Relaxed point defects in Ti7W6O30 (P3)

Each is one defect in a periodic cell, named by the atoms that it adds and removes. Nearby atoms may have rearranged, and its site needn't be the most stable one. Unless it was free, the lattice is the bulk crystal's, which may come from another functional.

One O vacancy (O89Ti21W18, net moment 7.3 μB), relaxed in r2SCAN:
128
Lattice="-7.7345 -4.4655 0 7.7345 -4.4655 0 -15.4689 0 23.0009" pbc="T T T"
Ti -2.642 -4.416 0.001
Ti 2.656 -4.383 0.015
Ti 0.103 -5.64 0.539
Ti -5.173 -5.902 0.699
Ti -2.616 -1.422 0.663
O -6.381 -4.636 1.438
O -3.592 -5.502 1.482
O 1.61 -5.54 1.483
O -1.174 -4.771 1.479
O 3.992 -4.678 1.453
O -2.996 -2.991 1.506
O 2.073 -3.017 1.481
O -1.017 -0.75 1.456
Ti -2.579 -4.426 2.864
Ti 2.552 -4.401 2.883
Ti -7.606 -4.673 2.99
O -6.697 -3.245 3.831
O -4.095 -7.696 3.876
O -7.073 -6.054 3.899
O -2.028 -5.988 3.856
O -9.268 -4.172 3.857
O -4.173 -4.186 3.861
O 0.984 -4.187 3.887
O -1.531 -3.246 3.911
O -4.636 -1.523 3.858
W -2.533 -7.451 4.793
W -5.151 -2.968 4.794
W -0.034 -3.079 4.925
O -6.072 -7.459 6.122
O -8.546 -6.057 6.085
O -3.389 -6.047 6.091
O -11.094 -4.423 6.072
O -5.958 -4.43 6.077
O -0.797 -4.447 6.117
O -8.663 -2.98 6.089
O -3.532 -2.962 6.071
O -5.992 -1.593 6.087
Ti -5.134 -5.961 6.766
Ti 0.034 -6.027 6.817
Ti -2.591 -1.501 6.772
Ti -7.722 -4.511 7.353
Ti -2.57 -4.503 7.374
Ti 2.585 -4.463 7.363
O -3.995 -1.158 8.245
O -4.72 -7.391 8.275
O -6.582 -5.633 8.259
O -1.431 -5.629 8.282
O -9.279 -4.912 8.255
O -4.139 -4.905 8.257
O 1.036 -4.908 8.27
O -7.311 -2.93 8.261
O -2.159 -2.93 8.251
W -10.302 -5.974 9.66
W -5.151 -5.976 9.671
W -7.727 -1.502 9.682
O -8.819 -6.374 10.649
O -10.698 -4.485 10.644
O -5.548 -4.484 10.649
O -3.658 -2.593 10.648
O -6.238 -7.06 10.658
O -3.661 -6.367 10.653
O -0.391 -4.484 10.661
O -8.811 -2.596 10.662
O -6.235 -1.902 10.655
W -7.73 -7.455 11.793
W -10.309 -2.998 11.785
W -5.144 -2.995 11.783
O -9.222 -7.857 12.927
O -12.484 -5.971 12.926
O -7.329 -5.965 12.926
O -14.375 -4.085 12.929
O -9.219 -4.086 12.925
O -4.06 -4.087 12.923
O -11.799 -3.397 12.92
O -6.64 -3.39 12.92
O -9.912 -1.507 12.93
W -12.886 -4.484 13.903
W -7.728 -4.474 13.901
W -2.573 -4.484 13.905
O -10.738 -7.527 15.318
O -13.903 -5.552 15.32
O -8.747 -5.553 15.316
O -16.607 -4.815 15.318
O -11.453 -4.822 15.327
O -6.294 -4.812 15.32
O -13.31 -3.055 15.312
O -8.155 -3.058 15.319
O -11.326 -1.082 15.33
Ti -15.472 -5.954 16.217
Ti -10.299 -5.971 16.214
Ti -12.896 -1.503 16.214
Ti -18.063 -4.471 16.787
Ti -12.885 -4.483 16.775
Ti -7.731 -4.461 16.773
O -9.397 -7.456 17.497
O -12.087 -6.007 17.528
O -6.905 -6.004 17.503
O -14.627 -4.416 17.496
O -9.469 -4.425 17.503
O -4.325 -4.4 17.52
O -11.971 -2.991 17.505
O -6.834 -2.981 17.52
O -9.489 -1.538 17.511
W -15.457 -2.975 18.649
W -12.918 -7.44 18.692
W -10.316 -2.994 18.651
O -15.955 -4.467 19.73
O -10.82 -4.468 19.744
O -11.391 -7.143 19.779
O -13.958 -6.339 19.847
O -8.777 -6.3 19.755
O -5.671 -4.472 19.766
O -13.93 -2.677 19.765
O -8.81 -2.687 19.791
O -11.336 -1.812 19.762
W -10.316 -5.964 20.721
W -15.547 -5.93 20.74
W -12.869 -1.496 20.721
O -11.76 -5.621 22.143
O -16.977 -5.522 22.055
O -19.719 -4.8 22.138
O -9.351 -4.849 22.078
O -14.515 -4.721 22.142
O -14.366 -1.269 22.111
O -17.608 -2.833 22.152
O -12.366 -2.824 22.161
O -15.196 -7.258 22.464
Ti -15.463 -0.105 22.921
